Relaxed structures: P-62m TaN(10-10) on I4/m Ga2Te5(100)

7 cells of TaN(10-10) on 2 of Ga2Te5(100), with [1-21-6] along [010]; the film is strained by +3.9% and +0.3% in the plane and −1.3% along its normal. The learned potential PET-MAD placed the film on the substrate, for up to three pairs of terminations. DFT then relaxed up to 6 Å on each side of the interface, with the rest of the substrate held and the rest of the film rigid, and the same atoms of each slab alone.

The interface (24 Ga, 63 N, 63 Ta and 60 Te atoms), relaxed in r2SCAN+rVV10:
210
Lattice="0 8.0161 0 -13.7225 0 0 0 0 50.4" pbc="T T F"
Te -10.294 1.285 6.95
Te -3.433 1.285 6.95
Te -6.863 6.47 6.868
Te -0.002 6.47 6.868
Ga -12.055 7.83 8.275
Ga -8.532 7.83 8.276
Ga -5.193 7.83 8.275
Ga -1.67 7.83 8.276
Te -10.29 3.82 8.553
Te -3.429 3.82 8.553
Te -6.862 1.382 9.662
Te -0.001 1.382 9.662
Te -10.294 6.614 9.873
Te -3.432 6.614 9.873
Te -6.862 5.334 10.823
Te -0.001 5.334 10.823
Te -10.293 2.45 10.964
Te -3.432 2.45 10.964
Te -6.861 0 12.312
Te 0 0 12.312
Ga -12.007 4.008 12.312
Ga -8.577 4.008 12.312
Ga -5.146 4.008 12.312
Ga -1.715 4.008 12.312
Te -10.292 5.493 13.675
Te -3.431 5.493 13.675
Te -6.861 2.644 13.796
Te 0 2.644 13.796
Te -10.292 1.364 14.835
Te -3.431 1.364 14.835
Te -6.861 6.531 14.956
Te 0 6.531 14.956
Ga -12.007 0 16.32
Ga -8.577 0 16.32
Ga -5.146 0 16.32
Ga -1.715 0 16.32
Te -10.292 4.008 16.32
Te -3.431 4.008 16.32
Te -6.861 1.485 17.683
Te 0 1.485 17.683
Te -10.292 6.652 17.804
Te -3.431 6.652 17.804
Te -6.861 5.372 18.843
Te 0 5.372 18.843
Te -10.292 2.523 18.964
Te -3.431 2.523 18.964
Te -6.861 0 20.328
Te 0 0 20.328
Ga -12.007 4.008 20.328
Ga -8.577 4.008 20.328
Ga -5.146 4.008 20.328
Ga -1.715 4.008 20.328
Te -10.292 5.493 21.691
Te -3.431 5.493 21.691
Te -6.861 2.644 21.812
Te 0 2.644 21.812
Te -10.292 1.364 22.851
Te -3.431 1.364 22.851
Te -6.861 6.531 22.972
Te 0 6.531 22.972
Ga -12.007 0 24.336
Ga -8.577 0 24.336
Ga -5.146 0 24.336
Ga -1.715 0 24.336
Te -10.292 4.008 24.336
Te -3.431 4.008 24.336
Te -0.011 1.443 25.653
Te -10.315 6.611 25.799
Te -3.42 6.637 25.767
Te -6.886 1.091 26.015
Te -6.9 5.532 26.78
Te -10.444 2.368 26.877
Ga -7.991 3.236 27.103
Te -3.311 2.769 27.44
Te -0.128 5.401 27.884
Ga -4.995 4.544 28.215
Ga -11.976 3.808 28.523
Ga -1.705 3.947 29.408
Te -13.531 1.776 29.53
Te -9.82 5.001 29.54
Te -5.578 0.499 29.582
Te -3.45 6.296 29.581
Te -7.024 3.214 29.733
Te -11.213 7.731 29.712
Ta -8.882 3.659 31.81
Ta -12.869 0.221 31.885
Ta -6.93 1.299 31.89
Ta -1.117 2.563 31.863
Ta -3.02 4.772 31.873
Ta -10.952 6.026 31.9
Ta -5.04 7.072 31.894
N -8.411 0.109 31.996
N -2.526 1.28 31.987
N -10.338 2.443 31.985
N -4.472 3.547 31.989
N -12.345 4.703 31.982
N -6.469 5.81 31.994
N -0.6 6.991 31.976
Ta -9.761 0.94 33.331
Ta -3.892 2.07 33.338
Ta -11.73 3.24 33.321
Ta -5.854 4.348 33.347
Ta -13.711 5.501 33.325
Ta -7.826 6.642 33.338
Ta -1.931 7.803 33.335
N -11.991 0.994 33.558
N -6.096 2.114 33.568
N -0.223 3.274 33.562
N -8.073 4.408 33.559
N -2.193 5.566 33.57
N -10.036 6.721 33.578
N -4.145 7.849 33.565
N -8.055 0.436 34.611
N -2.164 1.582 34.61
N -10.008 2.729 34.607
N -4.129 3.871 34.611
N -11.972 5.018 34.605
N -6.088 6.156 34.611
N -0.211 7.313 34.605
Ta -5.886 0.319 34.822
Ta -13.718 1.479 34.818
Ta -7.841 2.615 34.819
Ta -1.96 3.764 34.822
Ta -9.804 4.91 34.818
Ta -3.92 6.052 34.822
Ta -11.768 7.201 34.82
N -12.309 0.707 36.309
Ta -2.942 0.903 36.326
N -6.429 1.847 36.311
Ta -10.783 2.05 36.325
N -0.544 2.997 36.308
Ta -4.902 3.189 36.328
N -8.388 4.138 36.308
Ta -12.743 4.341 36.324
N -2.504 5.285 36.31
Ta -6.864 5.482 36.328
N -10.351 6.428 36.311
Ta -0.981 6.631 36.323
N -4.467 7.573 36.31
Ta -8.826 7.771 36.328
Ta -5.864 0.338 37.792
Ta -13.706 1.484 37.792
Ta -7.825 2.629 37.792
Ta -1.944 3.774 37.792
Ta -9.785 4.919 37.792
Ta -3.904 6.064 37.792
Ta -11.745 7.209 37.792
N -8.037 0.45 38.055
N -2.156 1.595 38.055
N -9.997 2.74 38.055
N -4.116 3.885 38.055
N -11.958 5.03 38.055
N -6.077 6.175 38.055
N -0.196 7.321 38.055
N -11.957 1.023 39.01
N -6.076 2.168 39.01
N -0.195 3.313 39.01
N -8.036 4.459 39.01
N -2.155 5.604 39.01
N -9.997 6.749 39.01
N -4.115 7.894 39.01
Ta -9.79 0.918 39.282
Ta -3.909 2.063 39.282
Ta -11.751 3.208 39.282
Ta -5.869 4.353 39.282
Ta -13.711 5.498 39.282
Ta -7.83 6.644 39.282
Ta -1.949 7.789 39.282
Ta -12.736 0.342 40.741
Ta -6.854 1.487 40.741
Ta -0.973 2.632 40.741
Ta -8.815 3.777 40.741
Ta -2.934 4.922 40.741
Ta -10.775 6.067 40.741
Ta -4.894 7.212 40.741
N -8.392 0.138 40.777
N -2.511 1.283 40.777
N -10.352 2.428 40.777
N -4.471 3.574 40.777
N -12.313 4.719 40.777
N -6.432 5.864 40.777
N -0.551 7.009 40.777
Ta -9.83 0.882 42.246
Ta -3.949 2.027 42.246
Ta -11.79 3.172 42.246
Ta -5.909 4.317 42.246
Ta -0.028 5.463 42.246
Ta -7.87 6.608 42.246
Ta -1.989 7.753 42.246
N -11.993 0.987 42.605
N -6.112 2.132 42.605
N -0.231 3.277 42.605
N -8.073 4.422 42.605
N -2.192 5.567 42.605
N -10.033 6.713 42.605
N -4.152 7.858 42.605
Ta -6.053 0.181 43.455
N -8.1 0.4 43.529
Ta -0.171 1.326 43.455
N -2.219 1.546 43.529
Ta -8.013 2.471 43.455
N -10.061 2.691 43.529
Ta -2.132 3.616 43.455
N -4.18 3.836 43.529
Ta -9.973 4.761 43.455
N -12.021 4.981 43.529
Ta -4.092 5.907 43.455
N -6.14 6.126 43.529
Ta -11.934 7.052 43.455
N -0.259 7.271 43.529

The strained slab of P-62m TaN(10-10) alone (63 N and 63 Ta atoms), relaxed in r2SCAN+rVV10:
126
Lattice="0 8.0161 0 -13.7225 0 0 0 0 25.6" pbc="T T F"
Ta -12.821 0.265 7.026
Ta -6.939 1.41 7.026
Ta -1.058 2.555 7.025
Ta -8.9 3.701 7.025
Ta -3.018 4.846 7.025
Ta -10.86 5.991 7.025
Ta -4.979 7.136 7.025
N -8.374 0.155 7.087
N -2.493 1.3 7.087
N -10.334 2.445 7.087
N -4.453 3.59 7.087
N -12.295 4.735 7.087
N -6.414 5.88 7.087
N -0.533 7.026 7.087
Ta -9.778 0.926 8.434
Ta -3.897 2.071 8.434
Ta -11.738 3.216 8.434
Ta -5.857 4.361 8.434
Ta -13.699 5.506 8.434
Ta -7.818 6.652 8.434
Ta -1.937 7.797 8.434
N -11.997 0.979 8.697
N -6.116 2.124 8.697
N -0.235 3.269 8.696
N -8.076 4.414 8.696
N -2.195 5.559 8.696
N -10.037 6.704 8.696
N -4.155 7.849 8.696
N -8.06 0.43 9.724
N -2.179 1.575 9.724
N -10.02 2.72 9.724
N -4.139 3.865 9.724
N -11.98 5.011 9.724
N -6.099 6.156 9.724
N -0.218 7.301 9.724
Ta -5.893 0.321 9.948
Ta -0.012 1.466 9.948
Ta -7.853 2.611 9.948
Ta -1.972 3.756 9.948
Ta -9.814 4.902 9.948
Ta -3.932 6.047 9.948
Ta -11.774 7.192 9.948
N -12.32 0.696 11.433
Ta -2.953 0.896 11.444
N -6.439 1.841 11.433
Ta -10.794 2.041 11.444
N -0.558 2.986 11.433
Ta -4.913 3.186 11.444
N -8.4 4.131 11.433
Ta -12.755 4.331 11.444
N -2.519 5.276 11.433
Ta -6.874 5.476 11.444
N -10.36 6.421 11.433
Ta -0.993 6.621 11.444
N -4.479 7.566 11.433
Ta -8.834 7.767 11.444
Ta -5.879 0.328 12.914
Ta -13.721 1.473 12.914
Ta -7.84 2.618 12.914
Ta -1.959 3.763 12.914
Ta -9.8 4.909 12.914
Ta -3.919 6.054 12.914
Ta -11.76 7.199 12.914
N -8.052 0.439 13.177
N -2.171 1.584 13.177
N -10.012 2.729 13.177
N -4.131 3.875 13.177
N -11.973 5.02 13.177
N -6.091 6.165 13.177
N -0.21 7.31 13.177
N -11.972 1.013 14.132
N -6.091 2.158 14.132
N -0.21 3.303 14.132
N -8.051 4.448 14.132
N -2.17 5.593 14.132
N -10.012 6.738 14.132
N -4.13 7.884 14.132
Ta -9.805 0.907 14.404
Ta -3.924 2.052 14.404
Ta -11.765 3.198 14.404
Ta -5.884 4.343 14.404
Ta -0.003 5.488 14.404
Ta -7.845 6.633 14.404
Ta -1.964 7.778 14.404
N -8.407 0.128 15.899
Ta -12.751 0.331 15.863
N -2.526 1.273 15.899
Ta -6.869 1.476 15.863
N -10.367 2.418 15.899
Ta -0.988 2.621 15.863
N -4.486 3.563 15.899
Ta -8.83 3.766 15.863
N -12.328 4.708 15.899
Ta -2.949 4.912 15.863
N -6.446 5.853 15.899
Ta -10.79 6.057 15.863
N -0.565 6.998 15.899
Ta -4.909 7.202 15.863
Ta -9.845 0.871 17.368
Ta -3.964 2.017 17.368
Ta -11.805 3.162 17.368
Ta -5.924 4.307 17.368
Ta -0.043 5.452 17.368
Ta -7.885 6.597 17.368
Ta -2.003 7.742 17.368
N -12.008 0.976 17.727
N -6.127 2.122 17.727
N -0.246 3.267 17.727
N -8.088 4.412 17.727
N -2.206 5.557 17.727
N -10.048 6.702 17.727
N -4.167 7.847 17.727
Ta -6.067 0.17 18.577
Ta -0.186 1.315 18.577
Ta -8.028 2.461 18.577
Ta -2.147 3.606 18.577
Ta -9.988 4.751 18.577
Ta -4.107 5.896 18.577
Ta -11.948 7.041 18.577
N -8.115 0.39 18.651
N -2.234 1.535 18.651
N -10.076 2.68 18.651
N -4.195 3.825 18.651
N -12.036 4.971 18.651
N -6.155 6.116 18.651
N -0.274 7.261 18.651

The interface (24 Ga, 63 N, 63 Ta and 60 Te atoms), relaxed in r2SCAN+rVV10:
210
Lattice="0 8.0161 0 -13.7225 0 0 0 0 50.4" pbc="T T F"
Te -6.863 6.47 6.703
Te -0.002 6.47 6.703
Te -10.294 1.285 6.784
Te -3.433 1.285 6.784
Ga -12.055 7.83 8.109
Ga -8.532 7.83 8.111
Ga -5.193 7.83 8.109
Ga -1.67 7.83 8.111
Te -10.29 3.82 8.387
Te -3.429 3.82 8.387
Te -6.862 1.382 9.496
Te -0.001 1.382 9.496
Te -10.294 6.614 9.707
Te -3.432 6.614 9.707
Te -6.862 5.334 10.658
Te -0.001 5.334 10.658
Te -10.293 2.45 10.799
Te -3.432 2.45 10.799
Te -6.861 0 12.146
Te 0 0 12.146
Ga -12.007 4.008 12.146
Ga -8.577 4.008 12.146
Ga -5.146 4.008 12.146
Ga -1.715 4.008 12.146
Te -10.292 5.493 13.509
Te -3.431 5.493 13.509
Te -6.861 2.644 13.631
Te 0 2.644 13.631
Te -10.292 1.364 14.669
Te -3.431 1.364 14.669
Te -6.861 6.531 14.79
Te 0 6.531 14.79
Ga -12.007 0 16.154
Ga -8.577 0 16.154
Ga -5.146 0 16.154
Ga -1.715 0 16.154
Te -10.292 4.008 16.154
Te -3.431 4.008 16.154
Te -6.861 1.485 17.517
Te 0 1.485 17.517
Te -10.292 6.652 17.639
Te -3.431 6.652 17.639
Te -6.861 5.372 18.677
Te 0 5.372 18.677
Te -10.292 2.523 18.798
Te -3.431 2.523 18.798
Te -6.861 0 20.162
Te 0 0 20.162
Ga -12.007 4.008 20.162
Ga -8.577 4.008 20.162
Ga -5.146 4.008 20.162
Ga -1.715 4.008 20.162
Te -10.292 5.493 21.526
Te -3.431 5.493 21.526
Te -6.861 2.644 21.647
Te 0 2.644 21.647
Te -10.292 1.364 22.685
Te -3.431 1.364 22.685
Te -6.861 6.531 22.806
Te 0 6.531 22.806
Ga -12.007 0 24.17
Ga -8.577 0 24.17
Ga -5.146 0 24.17
Ga -1.715 0 24.17
Te -10.292 4.008 24.17
Te -3.431 4.008 24.17
Te -0.018 1.465 25.464
Te -10.317 6.623 25.642
Te -3.431 6.638 25.606
Te -6.875 1.304 25.65
Te -6.979 5.544 26.59
Te -10.341 2.338 26.675
Ga -7.904 3.227 27.292
Te -3.488 2.852 27.393
Ga -4.713 5.078 27.726
Te -0.096 5.368 27.733
Ga -12.124 3.529 28.281
Ga -1.752 3.983 29.216
Te -6.374 0.05 29.321
Te -0.043 1.566 29.251
Te -10.039 4.861 29.323
Te -3.305 6.594 29.512
Te -6.909 3.394 29.79
Te -10.889 8.001 29.828
Ta -13.008 0.166 31.641
Ta -1.294 2.454 31.638
Ta -3.227 4.719 31.646
Ta -5.211 7 31.627
Ta -7.162 1.294 31.664
Ta -9.107 3.574 31.663
Ta -11.108 5.921 31.681
N -1.425 0.323 31.88
N -9.217 1.518 31.941
N -3.373 2.618 31.887
N -11.232 3.748 31.933
N -5.305 4.905 31.918
N -13.167 6.077 31.878
N -7.321 7.168 31.98
N -5.328 0.886 32.711
N -13.179 2.042 32.715
N -1.407 4.337 32.717
N -9.257 5.47 32.73
N -3.363 6.614 32.735
N -7.282 3.193 32.789
N -11.223 7.767 32.81
Ta -3.17 0.771 33.045
Ta -11.025 1.943 33.059
Ta -5.133 3.07 33.073
Ta -12.976 4.213 33.068
Ta -7.088 5.367 33.084
Ta -1.213 6.527 33.058
Ta -9.04 7.648 33.073
Ta -6.129 0.191 34.491
Ta -0.251 1.344 34.489
N -3.737 2.277 34.549
Ta -8.087 2.488 34.522
Ta -2.204 3.635 34.492
Ta -10.051 4.771 34.5
Ta -4.155 5.916 34.496
Ta -12.016 7.072 34.533
N -1.787 8.009 34.548
N -9.629 1.144 34.565
N -11.593 3.421 34.561
N -5.698 4.574 34.562
N -13.556 5.721 34.55
N -7.671 6.862 34.577
Ta -3.199 0.762 36.018
Ta -11.048 1.905 36.024
Ta -5.155 3.049 36.019
Ta -13.006 4.195 36.021
Ta -7.122 5.338 36.028
Ta -1.243 6.485 36.018
Ta -9.086 7.63 36.03
N -5.369 0.857 36.265
N -13.216 2.004 36.267
N -7.324 3.151 36.281
N -1.45 4.296 36.266
N -9.293 5.438 36.273
N -3.409 6.589 36.269
N -11.248 7.736 36.288
N -1.448 0.296 37.231
N -9.29 1.441 37.231
N -3.409 2.586 37.231
N -11.25 3.732 37.231
N -5.369 4.877 37.231
N -13.211 6.022 37.231
N -7.33 7.167 37.231
Ta -13 0.184 37.492
Ta -7.119 1.329 37.492
Ta -1.238 2.474 37.492
Ta -9.079 3.619 37.492
Ta -3.198 4.764 37.492
Ta -11.04 5.91 37.492
Ta -5.158 7.055 37.492
N -5.716 0.555 38.99
Ta -10.078 0.743 38.964
N -13.558 1.7 38.99
Ta -4.197 1.888 38.964
N -7.677 2.845 38.99
Ta -12.039 3.033 38.964
N -1.796 3.991 38.99
Ta -6.157 4.178 38.964
N -9.637 5.136 38.99
Ta -0.276 5.323 38.964
N -3.756 6.281 38.99
Ta -8.118 6.468 38.964
N -11.598 7.426 38.99
Ta -2.237 7.614 38.964
Ta -13.015 0.174 40.461
Ta -7.134 1.319 40.461
Ta -1.253 2.464 40.461
Ta -9.094 3.609 40.461
Ta -3.213 4.754 40.461
Ta -11.054 5.899 40.461
Ta -5.173 7.045 40.461
N -1.465 0.275 40.676
N -9.307 1.42 40.676
N -3.425 2.565 40.676
N -11.267 3.71 40.676
N -5.386 4.855 40.676
N -13.227 6.001 40.676
N -7.346 7.146 40.676
N -5.409 0.825 41.76
N -13.251 1.97 41.76
N -7.37 3.115 41.76
N -1.489 4.261 41.76
N -9.33 5.406 41.76
N -3.449 6.551 41.76
N -11.291 7.696 41.76
Ta -3.167 0.786 41.977
Ta -11.008 1.931 41.977
Ta -5.127 3.077 41.977
Ta -12.968 4.222 41.977
Ta -7.087 5.367 41.977
Ta -1.206 6.512 41.977
Ta -9.048 7.657 41.977
N -1.707 0.063 43.298
N -9.549 1.208 43.298
N -3.667 2.353 43.298
N -11.509 3.498 43.298
N -5.628 4.644 43.298
N -13.469 5.789 43.298
N -7.588 6.934 43.298
Ta -6.175 0.156 43.463
Ta -0.294 1.301 43.463
Ta -8.135 2.446 43.463
Ta -2.254 3.591 43.463
Ta -10.096 4.737 43.463
Ta -4.215 5.882 43.463
Ta -12.056 7.027 43.463

The strained slab of P-62m TaN(10-10) alone (63 N and 63 Ta atoms), relaxed in r2SCAN+rVV10:
126
Lattice="0 8.0161 0 -13.7225 0 0 0 0 25.6" pbc="T T F"
Ta -7.316 1.137 6.981
Ta -1.435 2.282 6.981
Ta -9.277 3.427 6.981
Ta -3.395 4.572 6.981
Ta -11.236 5.718 6.981
Ta -5.356 6.862 6.981
Ta -13.197 8.007 6.981
N -1.528 0.212 7.07
N -9.369 1.357 7.07
N -3.488 2.502 7.07
N -11.33 3.648 7.07
N -5.448 4.793 7.07
N -13.29 5.938 7.07
N -7.409 7.083 7.07
N -5.446 0.775 7.893
N -13.287 1.921 7.893
N -7.407 3.066 7.893
N -1.526 4.211 7.893
N -9.367 5.356 7.893
N -3.486 6.501 7.893
N -11.328 7.647 7.893
Ta -3.313 0.646 8.254
Ta -11.155 1.791 8.255
Ta -5.274 2.936 8.254
Ta -13.115 4.082 8.254
Ta -7.234 5.227 8.255
Ta -1.353 6.372 8.255
Ta -9.195 7.517 8.254
Ta -6.246 0.073 9.7
N -9.742 1.019 9.738
Ta -0.365 1.218 9.701
N -3.861 2.164 9.738
Ta -8.207 2.363 9.701
N -11.703 3.31 9.738
Ta -2.325 3.508 9.7
N -5.822 4.455 9.738
Ta -10.167 4.653 9.701
N -13.663 5.6 9.738
Ta -4.286 5.799 9.701
N -7.782 6.745 9.738
Ta -12.127 6.944 9.701
N -1.901 7.89 9.738
Ta -3.314 0.64 11.215
Ta -11.156 1.786 11.215
Ta -5.275 2.931 11.215
Ta -13.116 4.076 11.215
Ta -7.235 5.221 11.215
Ta -1.354 6.366 11.215
Ta -9.195 7.511 11.215
N -5.482 0.741 11.459
N -13.324 1.886 11.459
N -7.443 3.031 11.459
N -1.561 4.176 11.459
N -9.403 5.321 11.459
N -3.522 6.466 11.459
N -11.363 7.612 11.459
N -1.561 0.175 12.419
N -9.403 1.321 12.419
N -3.522 2.466 12.419
N -11.363 3.611 12.419
N -5.482 4.756 12.419
N -13.323 5.901 12.419
N -7.442 7.046 12.419
Ta -13.113 0.063 12.68
Ta -7.231 1.208 12.68
Ta -1.35 2.353 12.68
Ta -9.192 3.499 12.68
Ta -3.311 4.644 12.68
Ta -11.152 5.789 12.68
Ta -5.271 6.934 12.68
N -5.829 0.434 14.178
Ta -10.191 0.622 14.152
N -13.671 1.58 14.178
Ta -4.31 1.767 14.152
N -7.789 2.725 14.178
Ta -12.151 2.912 14.152
N -1.908 3.87 14.178
Ta -6.27 4.058 14.152
N -9.75 5.015 14.178
Ta -0.389 5.203 14.152
N -3.869 6.16 14.178
Ta -8.23 6.348 14.152
N -11.71 7.306 14.178
Ta -2.349 7.493 14.152
Ta -13.127 0.053 15.648
Ta -7.246 1.198 15.648
Ta -1.365 2.343 15.648
Ta -9.207 3.488 15.648
Ta -3.326 4.634 15.648
Ta -11.167 5.779 15.648
Ta -5.286 6.924 15.648
N -1.578 0.154 15.864
N -9.419 1.299 15.864
N -3.538 2.445 15.864
N -11.38 3.59 15.864
N -5.499 4.735 15.864
N -13.34 5.88 15.864
N -7.459 7.025 15.864
N -5.522 0.705 16.948
N -13.364 1.85 16.948
N -7.483 2.995 16.948
N -1.601 4.14 16.948
N -9.443 5.285 16.948
N -3.562 6.43 16.948
N -11.403 7.575 16.948
Ta -3.279 0.666 17.165
Ta -11.121 1.811 17.165
Ta -5.24 2.956 17.165
Ta -13.081 4.101 17.165
Ta -7.2 5.246 17.165
Ta -1.319 6.391 17.165
Ta -9.16 7.537 17.165
N -9.661 1.087 18.485
N -3.78 2.233 18.485
N -11.622 3.378 18.485
N -5.741 4.523 18.485
N -13.582 5.668 18.485
N -7.701 6.813 18.485
N -1.82 7.958 18.485
Ta -6.287 0.035 18.651
Ta -0.407 1.18 18.651
Ta -8.248 2.326 18.651
Ta -2.367 3.471 18.651
Ta -10.208 4.616 18.651
Ta -4.327 5.761 18.651
Ta -12.169 6.906 18.651

The interface (24 Ga, 63 N, 63 Ta and 60 Te atoms), relaxed in r2SCAN+rVV10:
210
Lattice="0 8.0161 0 -13.7225 0 0 0 0 50.4" pbc="T T F"
Te -6.863 6.47 6.642
Te -0.002 6.47 6.642
Te -10.294 1.285 6.724
Te -3.433 1.285 6.724
Ga -12.055 7.83 8.049
Ga -5.193 7.83 8.049
Ga -8.532 7.83 8.05
Ga -1.67 7.83 8.05
Te -10.29 3.82 8.327
Te -3.429 3.82 8.327
Te -6.862 1.382 9.436
Te -0.001 1.382 9.436
Te -10.294 6.614 9.647
Te -3.432 6.614 9.647
Te -6.862 5.334 10.598
Te -0.001 5.334 10.598
Te -10.293 2.45 10.739
Te -3.432 2.45 10.739
Te -6.861 0 12.086
Te 0 0 12.086
Ga -12.007 4.008 12.086
Ga -8.577 4.008 12.086
Ga -5.146 4.008 12.086
Ga -1.715 4.008 12.086
Te -10.292 5.493 13.449
Te -3.431 5.493 13.449
Te -6.861 2.644 13.571
Te 0 2.644 13.571
Te -10.292 1.364 14.609
Te -3.431 1.364 14.609
Te -6.861 6.531 14.73
Te 0 6.531 14.73
Ga -12.007 0 16.094
Ga -8.577 0 16.094
Ga -5.146 0 16.094
Ga -1.715 0 16.094
Te -10.292 4.008 16.094
Te -3.431 4.008 16.094
Te -6.861 1.485 17.457
Te 0 1.485 17.457
Te -10.292 6.652 17.579
Te -3.431 6.652 17.579
Te -6.861 5.372 18.617
Te 0 5.372 18.617
Te -10.292 2.523 18.738
Te -3.431 2.523 18.738
Te -6.861 0 20.102
Te 0 0 20.102
Ga -12.007 4.008 20.102
Ga -8.577 4.008 20.102
Ga -5.146 4.008 20.102
Ga -1.715 4.008 20.102
Te -10.292 5.493 21.465
Te -3.431 5.493 21.465
Te -6.861 2.644 21.587
Te 0 2.644 21.587
Te -10.292 1.364 22.625
Te -3.431 1.364 22.625
Te -6.861 6.531 22.746
Te 0 6.531 22.746
Ga -12.007 0 24.11
Ga -8.577 0 24.11
Ga -5.146 0 24.11
Ga -1.715 0 24.11
Te -10.292 4.008 24.11
Te -3.431 4.008 24.11
Te -6.878 1.415 25.461
Te -10.29 6.635 25.557
Te -3.445 6.615 25.571
Te -0.026 0.989 25.892
Te -0.05 5.422 26.569
Te -3.639 2.383 26.697
Te -10.399 2.633 26.858
Ga -1.18 3.154 26.946
Te -6.692 5.543 26.979
Ga -8.474 3.989 27.981
Ga -11.965 4.422 28.136
Ga -4.992 4.077 28.262
Te -9.988 5.829 29.304
Te -6.856 2.399 29.444
Te -2.976 5.341 29.394
Te -0.356 3.125 29.576
Te -11.822 0.728 30.023
Te -4.208 0.206 30.193
N -2.564 1.59 31.401
N -10.388 2.74 31.406
N -8.52 0.319 31.46
N -4.633 3.783 31.48
N -12.476 4.962 31.462
N -6.6 6.065 31.474
N -0.766 7.23 31.492
Ta -6.517 0.06 31.687
Ta -0.56 1.242 31.699
Ta -8.507 2.298 31.731
Ta -2.637 3.554 31.655
Ta -4.613 5.841 31.694
Ta -12.544 6.905 31.749
Ta -10.495 4.668 31.751
Ta -11.375 1.939 33.038
Ta -3.476 0.779 33.064
N -6.932 1.716 33.113
N -1.091 2.863 33.124
Ta -5.42 3.066 33.11
N -8.922 4.012 33.133
Ta -13.259 4.154 33.112
N -3.051 5.168 33.117
Ta -7.424 5.374 33.121
N -10.906 6.31 33.131
Ta -1.538 6.496 33.134
Ta -9.35 7.608 33.099
N -12.876 0.571 33.176
N -5.011 7.435 33.155
Ta -6.4 0.207 34.621
Ta -0.545 1.354 34.629
Ta -8.359 2.504 34.61
Ta -2.481 3.647 34.604
Ta -10.334 4.782 34.631
Ta -4.45 5.932 34.627
Ta -12.296 7.08 34.637
N -8.588 0.302 34.847
N -10.559 2.572 34.828
N -2.716 1.45 34.851
N -4.655 3.738 34.87
N -12.506 4.873 34.872
N -6.627 6.034 34.876
N -0.756 7.18 34.881
N -12.506 0.888 35.836
N -6.615 2.025 35.825
N -0.741 3.172 35.828
N -8.58 4.314 35.828
N -2.699 5.464 35.827
N -10.539 6.61 35.83
N -4.66 7.757 35.831
Ta -10.334 0.777 36.072
Ta -4.447 1.923 36.075
Ta -12.289 3.064 36.071
Ta -6.413 4.21 36.084
Ta -0.534 5.35 36.085
Ta -8.376 6.498 36.079
Ta -2.495 7.647 36.083
Ta -13.288 0.2 37.565
N -3.048 1.138 37.566
Ta -7.407 1.345 37.565
N -10.89 2.283 37.566
Ta -1.526 2.491 37.565
N -5.009 3.428 37.566
Ta -9.368 3.636 37.565
N -12.85 4.573 37.566
Ta -3.487 4.781 37.565
N -6.969 5.718 37.566
Ta -11.328 5.926 37.565
N -1.088 6.863 37.566
Ta -5.447 7.071 37.565
N -8.929 8.008 37.566
Ta -10.34 0.769 39.056
Ta -4.459 1.914 39.056
Ta -12.301 3.059 39.056
Ta -6.42 4.205 39.056
Ta -0.539 5.35 39.056
Ta -8.38 6.495 39.056
Ta -2.499 7.64 39.056
N -12.51 0.876 39.293
N -6.629 2.022 39.293
N -0.748 3.167 39.293
N -8.589 4.312 39.293
N -2.708 5.457 39.293
N -10.55 6.602 39.293
N -4.669 7.747 39.293
N -8.602 0.292 40.309
N -2.721 1.437 40.309
N -10.562 2.582 40.309
N -4.681 3.728 40.309
N -12.523 4.873 40.309
N -6.642 6.018 40.309
N -0.761 7.163 40.309
Ta -6.419 0.203 40.509
Ta -0.538 1.348 40.509
Ta -8.379 2.493 40.509
Ta -2.498 3.638 40.509
Ta -10.34 4.783 40.509
Ta -4.458 5.928 40.509
Ta -12.3 7.074 40.509
N -12.854 0.572 42.009
N -6.973 1.717 42.009
N -1.092 2.862 42.009
N -8.933 4.007 42.009
N -3.052 5.152 42.009
N -10.894 6.298 42.009
N -5.013 7.443 42.009
Ta -3.494 0.758 42.077
Ta -11.335 1.903 42.077
Ta -5.454 3.048 42.077
Ta -13.296 4.194 42.077
Ta -7.415 5.339 42.077
Ta -1.533 6.484 42.077
Ta -9.375 7.629 42.077
Ta -6.603 0.033 43.324
Ta -0.722 1.178 43.324
Ta -8.563 2.324 43.324
Ta -2.682 3.469 43.324
Ta -10.523 4.614 43.324
Ta -4.642 5.759 43.324
Ta -12.484 6.904 43.324
N -8.539 0.359 43.737
N -2.658 1.505 43.737
N -10.499 2.65 43.737
N -4.618 3.795 43.737
N -12.46 4.94 43.737
N -6.579 6.085 43.737
N -0.698 7.23 43.737
